Relaxed structures from a DFT study of these cases:
- a single Cu adatom on β-Si3N4(10-10) with 4.5 NH2 and 4.5 NH per nm²
- a 2-atom Cu cluster on β-Si3N4(10-10) with 4.5 NH2 and 4.5 NH per nm²
- a 3-atom Cu cluster on β-Si3N4(10-10) with 4.5 NH2 and 4.5 NH per nm²
- a 4-atom Cu cluster on β-Si3N4(10-10) with 4.5 NH2 and 4.5 NH per nm²
- a 5-atom Cu cluster on β-Si3N4(10-10) with 4.5 NH2 and 4.5 NH per nm²
- a 6-atom Cu cluster on β-Si3N4(10-10) with 4.5 NH2 and 4.5 NH per nm²

They can include metastable forms and reference structures, such as a clean host or a free molecule. Learned potentials proposed many of the starting structures, and made any amorphous part.

A slab (Cu2H30N54Si36), relaxed in r2SCAN+rVV10 with the first 48 atoms held:
122
Lattice="11.5584 0 0 -1.5723 11.451 0 0 0 27.6" pbc="T T F"
H 10.956 0.417 2
H 8.768 2.326 2
H 6.58 4.234 2
H 4.391 6.142 2
H 2.203 8.051 2
H 0.014 9.96 2
H 4.838 0.961 3.159
H 2.649 2.87 3.159
H 0.461 4.778 3.159
H 9.831 6.686 3.159
H 7.642 8.595 3.159
H 5.454 10.504 3.159
Si 10.872 0.317 3.477
Si 8.683 2.225 3.477
Si 6.495 4.134 3.477
Si 4.306 6.042 3.477
Si 2.118 7.951 3.477
Si -0.071 9.859 3.477
N 5.232 0.477 3.956
N 9.247 0.663 3.975
N 3.044 2.386 3.956
N 7.058 2.571 3.975
N 0.855 4.294 3.956
N 4.87 4.48 3.975
N 10.225 6.203 3.956
N 2.681 6.388 3.975
N 8.037 8.111 3.956
N 0.493 8.297 3.975
N 5.848 10.02 3.956
N 9.863 10.205 3.975
N 0.355 1.511 4.179
N 9.725 3.42 4.179
N 7.536 5.328 4.179
N 5.348 7.237 4.179
N 3.159 9.145 4.179
N 0.971 11.054 4.179
Si 1.998 1.186 4.629
Si -0.19 3.095 4.629
Si 9.18 5.004 4.629
Si 6.991 6.912 4.629
Si 4.803 8.82 4.629
Si 2.614 10.729 4.629
Si 6.138 1.516 4.997
Si 3.95 3.425 4.997
Si 1.761 5.333 4.997
Si -0.427 7.242 4.997
Si 8.943 9.15 4.997
Si 6.754 11.059 4.997
N 5.066 2.501 5.946
N 2.877 4.408 5.929
N 0.682 6.324 5.934
N 10.058 8.236 5.946
N 7.268 0.608 5.964
N 7.875 10.157 5.962
N 2.123 1.272 6.348
N -0.08 3.183 6.345
N 9.286 5.105 6.352
N 7.093 7.002 6.368
N 4.905 8.894 6.37
N 2.732 10.808 6.366
Si 3.249 0.369 7.311
Si 1.069 2.282 7.287
Si 10.428 4.198 7.288
Si 8.227 6.094 7.316
Si 6.036 7.996 7.334
Si 3.86 9.903 7.333
Si 3.004 4.549 7.645
Si 7.404 0.748 7.701
Si 5.197 2.647 7.669
Si 0.816 6.454 7.651
Si 10.185 8.36 7.669
Si 8.003 10.296 7.697
N 4.646 4.234 8.112
N 2.468 6.146 8.057
N 0.271 8.035 8.141
N 9.049 0.429 8.25
N 6.832 2.326 8.162
N 9.644 9.935 8.156
N 0.175 1.236 8.336
N 4.164 1.437 8.28
N 9.514 3.171 8.333
N 1.975 3.345 8.255
N -0.235 5.267 8.275
N 9.142 7.16 8.312
N 6.964 9.073 8.298
N 4.793 10.973 8.29
N 7.335 5.076 8.406
N 0.783 10.797 8.404
N 5.151 6.979 8.459
N 2.968 8.882 8.452
Si 7.901 3.495 8.846
Si -0.867 11.128 8.827
Si 10.144 1.66 8.865
Si 5.694 5.374 8.861
Si 3.49 7.271 8.863
Si 1.312 9.212 8.853
H 9.505 6.697 9.135
H -0.035 4.956 9.236
H 7.184 8.725 9.221
H 4.027 1.385 9.278
H 1.77 3.378 9.262
H 4.897 10.715 9.261
N 5.538 5.028 10.544
N -1.123 11.018 10.542
N 10.379 1.903 10.605
N 7.9 3.252 10.563
N 3.166 6.886 10.576
N 1.162 8.956 10.565
H 6.968 3.36 10.948
Cu 0.219 3.45 10.923
H 4.621 4.775 10.891
Cu 1.799 5.183 10.901
H 2.54 7.62 10.931
H 0.363 8.432 10.891
H -1.276 10.091 10.908
H 10.763 1.049 11.012
H 9.487 2.125 11.049
H 1.11 0.056 11.134
H 8.502 3.912 11.05
H 6.059 5.551 11.233
H 4 6.878 11.152
H 1.359 9.721 11.193

A slab (Cu2H30N54Si36), relaxed in r2SCAN+rVV10 with the first 48 atoms held:
122
Lattice="11.5584 0 0 -1.5723 11.451 0 0 0 27.6" pbc="T T F"
H 10.956 0.417 2
H 8.768 2.326 2
H 6.58 4.234 2
H 4.391 6.142 2
H 2.203 8.051 2
H 0.014 9.96 2
H 4.838 0.961 3.159
H 2.649 2.87 3.159
H 0.461 4.778 3.159
H 9.831 6.686 3.159
H 7.642 8.595 3.159
H 5.454 10.504 3.159
Si 10.872 0.317 3.477
Si 8.683 2.225 3.477
Si 6.495 4.134 3.477
Si 4.306 6.042 3.477
Si 2.118 7.951 3.477
Si -0.071 9.859 3.477
N 5.232 0.477 3.956
N 9.247 0.663 3.975
N 3.044 2.386 3.956
N 7.058 2.571 3.975
N 0.855 4.294 3.956
N 4.87 4.48 3.975
N 10.225 6.203 3.956
N 2.681 6.388 3.975
N 8.037 8.111 3.956
N 0.493 8.297 3.975
N 5.848 10.02 3.956
N 9.863 10.205 3.975
N 0.355 1.511 4.179
N 9.725 3.42 4.179
N 7.536 5.328 4.179
N 5.348 7.237 4.179
N 3.159 9.145 4.179
N 0.971 11.054 4.179
Si 1.998 1.186 4.629
Si -0.19 3.095 4.629
Si 9.18 5.004 4.629
Si 6.991 6.912 4.629
Si 4.803 8.82 4.629
Si 2.614 10.729 4.629
Si 6.138 1.516 4.997
Si 3.95 3.425 4.997
Si 1.761 5.333 4.997
Si -0.427 7.242 4.997
Si 8.943 9.15 4.997
Si 6.754 11.059 4.997
N 7.252 0.592 5.944
N 5.064 2.498 5.927
N 2.869 4.414 5.932
N 0.687 6.327 5.945
N 10.063 8.248 5.961
N 7.883 10.15 5.961
N 2.111 1.274 6.344
N 2.744 10.816 6.348
N -0.081 3.198 6.351
N 9.284 5.093 6.368
N 7.097 6.984 6.371
N 4.924 8.897 6.366
Si 3.259 0.373 7.286
Si 1.059 2.287 7.287
Si 10.416 4.183 7.315
Si 8.226 6.086 7.334
Si 6.05 7.992 7.333
Si 3.868 9.91 7.309
Si 5.193 2.638 7.642
Si 3.004 4.543 7.648
Si 7.385 0.737 7.665
Si 0.814 6.449 7.667
Si 10.191 8.386 7.696
Si 8.019 10.289 7.698
N 6.835 2.324 8.106
N 4.657 4.236 8.052
N 2.458 6.123 8.138
N 9.019 0.415 8.156
N 0.273 8.024 8.155
N 9.663 9.97 8.248
N 0.142 1.259 8.326
N 4.163 1.437 8.254
N 1.952 3.358 8.275
N -0.229 5.249 8.314
N 9.154 7.16 8.302
N 6.984 9.061 8.292
N 0.79 10.774 8.329
N 4.782 10.977 8.276
N 9.524 3.163 8.403
N 5.157 6.968 8.449
N 2.973 8.884 8.399
N 7.339 5.065 8.456
Si 10.089 1.581 8.841
Si 3.5 7.3 8.849
Si 1.323 9.217 8.822
Si 7.883 3.462 8.856
Si 5.679 5.357 8.859
Si -0.798 11.2 8.86
H 0.161 4.769 9.116
H 2.166 3.037 9.233
H 9.432 6.77 9.192
H 7.157 8.76 9.24
H 3.957 1.473 9.262
H 4.72 10.861 9.276
N 7.727 3.114 10.538
N 1.071 9.107 10.537
N 10.085 1.325 10.555
N 5.345 4.97 10.571
N 3.347 7.043 10.56
N -0.552 11.447 10.598
H 9.152 1.421 10.938
Cu 2.405 1.552 10.922
H 6.814 2.845 10.882
Cu 3.988 3.29 10.898
H 4.717 5.706 10.922
H 2.546 6.518 10.88
H 0.898 8.184 10.903
H 10.679 1.985 11.05
H -0.15 10.601 11.003
H 0.134 0.209 11.055
H 1.742 9.581 11.129
H 8.24 3.639 11.231
H 6.172 4.955 11.158
H 3.539 7.807 11.191

A slab (Cu2H30N54Si36), relaxed in r2SCAN+rVV10 with the first 48 atoms held:
122
Lattice="11.5584 0 0 -1.5723 11.451 0 0 0 27.6" pbc="T T F"
H 10.956 0.417 2
H 8.768 2.326 2
H 6.58 4.234 2
H 4.391 6.142 2
H 2.203 8.051 2
H 0.014 9.96 2
H 4.838 0.961 3.159
H 2.649 2.87 3.159
H 0.461 4.778 3.159
H 9.831 6.686 3.159
H 7.642 8.595 3.159
H 5.454 10.504 3.159
Si 10.872 0.317 3.477
Si 8.683 2.225 3.477
Si 6.495 4.134 3.477
Si 4.306 6.042 3.477
Si 2.118 7.951 3.477
Si -0.071 9.859 3.477
N 5.232 0.477 3.956
N 9.247 0.663 3.975
N 3.044 2.386 3.956
N 7.058 2.571 3.975
N 0.855 4.294 3.956
N 4.87 4.48 3.975
N 10.225 6.203 3.956
N 2.681 6.388 3.975
N 8.037 8.111 3.956
N 0.493 8.297 3.975
N 5.848 10.02 3.956
N 9.863 10.205 3.975
N 0.355 1.511 4.179
N 9.725 3.42 4.179
N 7.536 5.328 4.179
N 5.348 7.237 4.179
N 3.159 9.145 4.179
N 0.971 11.054 4.179
Si 1.998 1.186 4.629
Si -0.19 3.095 4.629
Si 9.18 5.004 4.629
Si 6.991 6.912 4.629
Si 4.803 8.82 4.629
Si 2.614 10.729 4.629
Si 6.138 1.516 4.997
Si 3.95 3.425 4.997
Si 1.761 5.333 4.997
Si -0.427 7.242 4.997
Si 8.943 9.15 4.997
Si 6.754 11.059 4.997
N 7.249 0.598 5.945
N 0.692 6.32 5.945
N 10.062 8.223 5.931
N 7.864 10.137 5.928
N 5.071 2.521 5.964
N 2.891 4.421 5.962
N 7.094 7.012 6.345
N 4.9 8.932 6.349
N 2.086 1.269 6.369
N -0.082 3.186 6.367
N 9.296 5.1 6.35
N 2.707 10.83 6.367
Si 3.226 0.379 7.331
Si 1.044 2.278 7.333
Si 10.419 4.191 7.314
Si 8.242 6.113 7.287
Si 6.044 8.03 7.286
Si 3.852 9.93 7.311
Si 10.186 8.369 7.647
Si 7.999 10.278 7.642
Si 7.388 0.741 7.668
Si 5.207 2.669 7.7
Si 3.028 4.564 7.695
Si 0.813 6.461 7.666
N 9.657 9.966 8.048
N 9.037 0.41 8.109
N 2.45 6.142 8.149
N 0.271 8.047 8.134
N 6.85 2.317 8.156
N 4.672 4.257 8.249
N 4.153 1.456 8.285
N 1.978 3.352 8.283
N 7.34 5.075 8.331
N -0.223 5.257 8.294
N 5.121 7.009 8.333
N 9.16 7.164 8.268
N 6.954 9.089 8.259
N 4.77 10.993 8.288
N 9.525 3.176 8.408
N 2.954 8.912 8.406
N 0.15 1.269 8.464
N 0.759 10.816 8.456
Si 7.878 3.522 8.843
Si 3.503 7.324 8.824
Si 10.041 1.591 8.859
Si 5.757 5.496 8.863
Si 1.309 9.22 8.852
Si -0.912 11.114 8.861
H -0.609 5.421 9.212
H 8.858 7.285 9.246
H 4.94 10.683 9.234
H 4.118 1.312 9.283
H 1.87 3.269 9.283
H 7.084 8.838 9.252
N 9.716 1.38 10.541
N 3.435 7.05 10.539
N 7.635 3.483 10.559
N 5.974 5.769 10.602
N 1.073 9.023 10.563
N -1.249 10.722 10.573
H 9.565 0.437 10.878
H 7.865 2.573 10.942
H 2.538 6.77 10.903
Cu 7.32 7.359 10.92
H 0.637 8.17 10.88
Cu 8.83 9.159 10.891
H -0.43 10.211 10.929
H 8.21 4.166 11.046
H 5.078 6.043 11.01
H 6.313 4.921 11.055
H 3.818 7.78 11.126
H 0.179 0.087 11.157
H 10.171 1.951 11.237
H 1.808 9.298 11.198

A slab (Cu2H30N54Si36), relaxed in r2SCAN+rVV10 with the first 48 atoms held:
122
Lattice="11.5584 0 0 -1.5723 11.451 0 0 0 27.6" pbc="T T F"
H 10.956 0.417 2
H 8.768 2.326 2
H 6.58 4.234 2
H 4.391 6.142 2
H 2.203 8.051 2
H 0.014 9.96 2
H 4.838 0.961 3.159
H 2.649 2.87 3.159
H 0.461 4.778 3.159
H 9.831 6.686 3.159
H 7.642 8.595 3.159
H 5.454 10.504 3.159
Si 10.872 0.317 3.477
Si 8.683 2.225 3.477
Si 6.495 4.134 3.477
Si 4.306 6.042 3.477
Si 2.118 7.951 3.477
Si -0.071 9.859 3.477
N 5.232 0.477 3.956
N 9.247 0.663 3.975
N 3.044 2.386 3.956
N 7.058 2.571 3.975
N 0.855 4.294 3.956
N 4.87 4.48 3.975
N 10.225 6.203 3.956
N 2.681 6.388 3.975
N 8.037 8.111 3.956
N 0.493 8.297 3.975
N 5.848 10.02 3.956
N 9.863 10.205 3.975
N 0.355 1.511 4.179
N 9.725 3.42 4.179
N 7.536 5.328 4.179
N 5.348 7.237 4.179
N 3.159 9.145 4.179
N 0.971 11.054 4.179
Si 1.998 1.186 4.629
Si -0.19 3.095 4.629
Si 9.18 5.004 4.629
Si 6.991 6.912 4.629
Si 4.803 8.82 4.629
Si 2.614 10.729 4.629
Si 6.138 1.516 4.997
Si 3.95 3.425 4.997
Si 1.761 5.333 4.997
Si -0.427 7.242 4.997
Si 8.943 9.15 4.997
Si 6.754 11.059 4.997
N 5.062 2.504 5.947
N 2.876 4.413 5.929
N 0.689 6.323 5.935
N 7.252 0.597 5.954
N 10.061 8.229 5.951
N 7.869 10.137 5.952
N 2.124 1.281 6.355
N -0.044 3.231 6.366
N 9.289 5.112 6.36
N 7.086 7 6.358
N 4.9 8.893 6.356
N 2.722 10.802 6.355
Si 3.227 0.337 7.306
Si 1.037 2.25 7.298
Si 10.403 4.172 7.304
Si 8.207 6.084 7.312
Si 6.019 7.981 7.315
Si 3.835 9.876 7.314
Si 3.008 4.546 7.64
Si 7.367 0.725 7.686
Si 5.186 2.63 7.673
Si 0.816 6.483 7.651
Si 10.189 8.372 7.68
Si 7.985 10.269 7.684
N 4.624 4.21 8.128
N 2.442 6.11 8.08
N 8.996 0.387 8.178
N 6.809 2.304 8.171
N 0.27 8.038 8.153
N 9.617 9.931 8.168
N 0.13 1.21 8.319
N 4.112 1.437 8.3
N 9.499 3.128 8.329
N 1.968 3.318 8.321
N -0.247 5.263 8.335
N 9.167 7.123 8.302
N 6.955 9.039 8.287
N 4.738 10.967 8.284
N 7.314 5.056 8.381
N 5.134 6.959 8.41
N 2.958 8.841 8.391
N 0.755 10.761 8.356
Si 10.08 1.567 8.853
H 2.537 2.736 8.936
Si 7.889 3.477 8.863
Si 5.681 5.369 8.859
H 10.624 5.769 8.898
Si 3.483 7.259 8.851
Si 1.337 9.22 8.907
Si -0.864 11.107 8.855
H 4.35 1.073 9.213
H 8.766 7.325 9.209
H 6.733 9.063 9.271
H 4.724 10.801 9.28
Cu 0.795 4.245 9.786
N 5.593 5.021 10.544
N 3.237 6.941 10.509
N 10.09 1.356 10.558
N 7.908 3.246 10.565
N 1.359 9.205 10.608
N -0.886 10.914 10.559
H 2.603 6.206 10.814
H 4.654 4.925 10.91
H 9.187 1.544 10.979
H 10.782 1.95 11.018
H 7.037 3.517 11.007
H 8.686 3.686 11.043
H 1.849 8.414 11.004
H 9.79 11.216 10.961
H -0.14 11.412 11.032
H 0.474 9.38 11.064
H 6.132 5.604 11.171
H 3.837 7.269 11.248
Cu 1.024 4.14 11.998

A slab (Cu2H30N54Si36), relaxed in PBEsol with the first 48 atoms held:
122
Lattice="11.5584 0 0 -1.5723 11.451 0 0 0 27.6" pbc="T T F"
H 10.956 0.417 2
H 8.768 2.326 2
H 6.58 4.234 2
H 4.391 6.142 2
H 2.203 8.051 2
H 0.014 9.96 2
H 4.838 0.961 3.159
H 2.649 2.87 3.159
H 0.461 4.778 3.159
H 9.831 6.686 3.159
H 7.642 8.595 3.159
H 5.454 10.504 3.159
Si 10.872 0.317 3.477
Si 8.683 2.225 3.477
Si 6.495 4.134 3.477
Si 4.306 6.042 3.477
Si 2.118 7.951 3.477
Si -0.071 9.859 3.477
N 5.232 0.477 3.956
N 9.247 0.663 3.975
N 3.044 2.386 3.956
N 7.058 2.571 3.975
N 0.855 4.294 3.956
N 4.87 4.48 3.975
N 10.225 6.203 3.956
N 2.681 6.388 3.975
N 8.037 8.111 3.956
N 0.493 8.297 3.975
N 5.848 10.02 3.956
N 9.863 10.205 3.975
N 0.355 1.511 4.179
N 9.725 3.42 4.179
N 7.536 5.328 4.179
N 5.348 7.237 4.179
N 3.159 9.145 4.179
N 0.971 11.054 4.179
Si 1.998 1.186 4.629
Si -0.19 3.095 4.629
Si 9.18 5.004 4.629
Si 6.991 6.912 4.629
Si 4.803 8.82 4.629
Si 2.614 10.729 4.629
Si 6.138 1.516 4.997
Si 3.95 3.425 4.997
Si 1.761 5.333 4.997
Si -0.427 7.242 4.997
Si 8.943 9.15 4.997
Si 6.754 11.059 4.997
N 5.063 2.496 5.932
N 2.868 4.414 5.94
N 7.254 0.596 5.951
N 0.691 6.332 5.951
N 10.066 8.252 5.968
N 7.885 10.155 5.97
N 2.117 1.277 6.348
N -0.075 3.204 6.357
N 9.284 5.093 6.376
N 7.098 6.978 6.379
N 4.926 8.887 6.374
N 2.761 10.823 6.356
Si 3.268 0.378 7.297
Si 1.066 2.292 7.297
Si 10.42 4.187 7.325
Si 6.052 7.988 7.348
Si 3.876 9.911 7.324
Si 8.227 6.085 7.351
Si 7.39 0.736 7.679
Si 5.195 2.638 7.652
Si 3.003 4.543 7.661
Si 0.814 6.451 7.68
Si 10.189 8.386 7.709
Si 8.019 10.286 7.716
N 6.84 2.326 8.115
N 4.661 4.24 8.05
N 9.021 0.413 8.187
N 2.458 6.125 8.159
N 0.271 8.024 8.177
N 0.144 1.259 8.333
N 4.167 1.439 8.275
N 1.942 3.366 8.308
N -0.229 5.249 8.35
N 9.16 7.15 8.342
N 6.997 9.043 8.331
N 9.664 9.968 8.268
N 0.795 10.774 8.337
N 4.806 10.959 8.303
N 9.526 3.167 8.42
N 2.977 8.887 8.423
N 7.342 5.068 8.49
N 5.162 6.967 8.479
Si 1.325 9.22 8.848
Si 10.096 1.587 8.869
Si 7.884 3.459 8.883
Si 5.674 5.349 8.89
Si 3.503 7.301 8.876
Si -0.792 11.205 8.878
H 0.273 4.688 9.048
H 9.594 6.645 9.12
H 7.361 8.582 9.167
H 3.944 1.495 9.295
H 2.208 3.006 9.261
H 4.993 10.643 9.253
N 1.026 0.015 10.62
N 10.113 1.365 10.595
N 7.717 3.093 10.568
N 5.285 4.937 10.595
N 3.356 7.041 10.599
N 1.053 9.125 10.568
Cu 2.398 1.542 10.898
H 6.786 2.804 10.879
Cu 3.981 3.278 10.87
H 4.637 5.697 10.918
H 2.506 6.576 10.913
H 0.834 8.203 10.939
H 9.169 1.518 10.972
H -0.148 10.597 11.019
H 0.116 0.242 11.059
H 10.731 2.045 11.054
H 6.103 4.928 11.212
H 3.575 7.821 11.218
H 1.739 9.589 11.166
H 8.183 3.664 11.273

A slab (Cu2H30N54Si36), relaxed in rev-vdW-DF2 with the first 48 atoms held:
122
Lattice="11.5584 0 0 -1.5723 11.451 0 0 0 27.6" pbc="T T F"
H 10.956 0.417 2
H 8.768 2.326 2
H 6.58 4.234 2
H 4.391 6.142 2
H 2.203 8.051 2
H 0.014 9.96 2
H 4.838 0.961 3.159
H 2.649 2.87 3.159
H 0.461 4.778 3.159
H 9.831 6.686 3.159
H 7.642 8.595 3.159
H 5.454 10.504 3.159
Si 10.872 0.317 3.477
Si 8.683 2.225 3.477
Si 6.495 4.134 3.477
Si 4.306 6.042 3.477
Si 2.118 7.951 3.477
Si -0.071 9.859 3.477
N 5.232 0.477 3.956
N 9.247 0.663 3.975
N 3.044 2.386 3.956
N 7.058 2.571 3.975
N 0.855 4.294 3.956
N 4.87 4.48 3.975
N 10.225 6.203 3.956
N 2.681 6.388 3.975
N 8.037 8.111 3.956
N 0.493 8.297 3.975
N 5.848 10.02 3.956
N 9.863 10.205 3.975
N 0.355 1.511 4.179
N 9.725 3.42 4.179
N 7.536 5.328 4.179
N 5.348 7.237 4.179
N 3.159 9.145 4.179
N 0.971 11.054 4.179
Si 1.998 1.186 4.629
Si -0.19 3.095 4.629
Si 9.18 5.004 4.629
Si 6.991 6.912 4.629
Si 4.803 8.82 4.629
Si 2.614 10.729 4.629
Si 6.138 1.516 4.997
Si 3.95 3.425 4.997
Si 1.761 5.333 4.997
Si -0.427 7.242 4.997
Si 8.943 9.15 4.997
Si 6.754 11.059 4.997
N 5.066 2.501 5.938
N 2.873 4.418 5.946
N 7.254 0.593 5.954
N 0.69 6.33 5.956
N 10.065 8.251 5.972
N 7.885 10.152 5.972
N 2.11 1.275 6.355
N -0.08 3.198 6.362
N 9.286 5.094 6.378
N 7.097 6.986 6.38
N 4.924 8.901 6.376
N 2.742 10.818 6.358
Si 3.268 0.386 7.307
Si 1.069 2.3 7.31
Si 10.424 4.193 7.336
Si 3.876 9.924 7.329
Si 8.236 6.097 7.353
Si 6.058 8.005 7.352
Si 7.398 0.755 7.682
Si 5.205 2.657 7.66
Si 3.02 4.56 7.67
Si 0.827 6.465 7.687
Si 10.203 8.402 7.714
Si 8.033 10.305 7.716
N 6.854 2.347 8.118
N 4.679 4.262 8.074
N 9.038 0.438 8.173
N 2.477 6.146 8.162
N 0.289 8.045 8.174
N 4.171 1.455 8.282
N 1.965 3.373 8.307
N -0.22 5.264 8.341
N 9.162 7.175 8.328
N 6.992 9.078 8.317
N 9.68 9.989 8.269
N 4.789 10.996 8.301
N 0.163 1.282 8.382
N 0.809 10.796 8.38
N 9.544 3.187 8.46
N 7.362 5.087 8.506
N 5.176 6.992 8.496
N 2.992 8.91 8.45
Si 10.102 1.598 8.892
Si 7.895 3.476 8.905
Si 5.697 5.377 8.91
Si 3.517 7.32 8.897
Si 1.336 9.233 8.87
Si -0.784 11.216 8.914
H 0.156 4.786 9.161
H 9.42 6.794 9.238
H 3.958 1.492 9.295
H 2.167 3.056 9.275
H 7.136 8.79 9.283
H 4.676 10.918 9.309
N 10.08 1.327 10.615
N 7.704 3.096 10.588
N 5.371 4.99 10.633
N 3.368 7.051 10.618
N 1.07 9.101 10.593
N -0.554 11.441 10.669
H 6.765 2.844 10.905
H 2.553 6.538 10.948
H 0.872 8.167 10.944
H 9.13 1.417 10.985
Cu 2.435 1.538 11.032
Cu 4.031 3.282 11.011
H 4.728 5.733 10.972
H 0.117 0.212 11.117
H 10.665 1.996 11.126
H -0.168 10.571 11.068
H 6.213 5.003 11.215
H 1.75 9.561 11.201
H 8.201 3.624 11.304
H 3.585 7.817 11.253

A slab (Cu2H30N54Si36), relaxed in PBEsol with the first 48 atoms held:
122
Lattice="11.5584 0 0 -1.5723 11.451 0 0 0 27.6" pbc="T T F"
H 10.956 0.417 2
H 8.768 2.326 2
H 6.58 4.234 2
H 4.391 6.142 2
H 2.203 8.051 2
H 0.014 9.96 2
H 4.838 0.961 3.159
H 2.649 2.87 3.159
H 0.461 4.778 3.159
H 9.831 6.686 3.159
H 7.642 8.595 3.159
H 5.454 10.504 3.159
Si 10.872 0.317 3.477
Si 8.683 2.225 3.477
Si 6.495 4.134 3.477
Si 4.306 6.042 3.477
Si 2.118 7.951 3.477
Si -0.071 9.859 3.477
N 5.232 0.477 3.956
N 9.247 0.663 3.975
N 3.044 2.386 3.956
N 7.058 2.571 3.975
N 0.855 4.294 3.956
N 4.87 4.48 3.975
N 10.225 6.203 3.956
N 2.681 6.388 3.975
N 8.037 8.111 3.956
N 0.493 8.297 3.975
N 5.848 10.02 3.956
N 9.863 10.205 3.975
N 0.355 1.511 4.179
N 9.725 3.42 4.179
N 7.536 5.328 4.179
N 5.348 7.237 4.179
N 3.159 9.145 4.179
N 0.971 11.054 4.179
Si 1.998 1.186 4.629
Si -0.19 3.095 4.629
Si 9.18 5.004 4.629
Si 6.991 6.912 4.629
Si 4.803 8.82 4.629
Si 2.614 10.729 4.629
Si 6.138 1.516 4.997
Si 3.95 3.425 4.997
Si 1.761 5.333 4.997
Si -0.427 7.242 4.997
Si 8.943 9.15 4.997
Si 6.754 11.059 4.997
N 2.881 4.416 5.936
N 0.691 6.325 5.94
N 7.254 0.598 5.962
N 5.065 2.507 5.955
N 10.063 8.231 5.957
N 7.871 10.139 5.961
N 2.128 1.286 6.36
N -0.037 3.24 6.37
N 9.293 5.118 6.364
N 7.086 7.004 6.365
N 4.899 8.895 6.362
N 2.722 10.803 6.362
Si 3.233 0.345 7.318
Si 1.043 2.26 7.311
Si 10.411 4.184 7.316
Si 8.216 6.094 7.323
Si 6.022 7.988 7.33
Si 3.839 9.881 7.328
Si 7.373 0.733 7.701
Si 5.195 2.642 7.684
Si 3.015 4.554 7.652
Si 0.82 6.49 7.66
Si 10.2 8.38 7.691
Si 7.992 10.277 7.698
N 4.635 4.223 8.148
N 2.45 6.12 8.087
N 9.003 0.395 8.201
N 6.816 2.312 8.19
N 0.283 8.051 8.161
N 9.627 9.938 8.189
N 0.137 1.218 8.337
N 4.107 1.456 8.325
N 9.505 3.138 8.346
N 9.183 7.123 8.328
N 6.963 9.04 8.311
N 4.736 10.977 8.304
N 1.99 3.313 8.351
N 7.325 5.069 8.405
N -0.246 5.277 8.356
N 5.139 6.976 8.448
N 2.971 8.854 8.43
N 0.767 10.777 8.39
Si 10.089 1.581 8.885
H 2.63 2.682 8.87
Si 7.898 3.487 8.892
Si 5.692 5.382 8.893
H 10.6 5.808 8.893
Si 3.482 7.263 8.886
Si 1.344 9.229 8.94
Si -0.856 11.118 8.889
H 4.381 1.062 9.226
H 8.73 7.375 9.207
H 6.69 9.099 9.291
H 4.702 10.816 9.31
Cu 0.778 4.176 9.737
N 3.197 6.902 10.538
N 10.09 1.375 10.598
N 7.907 3.25 10.6
N 5.623 5.041 10.589
N 1.336 9.223 10.646
N -0.898 10.941 10.603
H 2.515 6.18 10.806
H 9.165 1.6 10.988
H 10.777 2.01 11.045
H 7.016 3.552 11.017
H 4.669 5.04 10.959
H 9.753 11.275 10.967
H 1.404 0.038 11.07
H 8.688 3.71 11.078
H 1.753 8.384 11.056
H 0.429 9.469 11.059
H 6.203 5.636 11.184
H 3.71 7.289 11.325
Cu 0.751 4.104 11.971
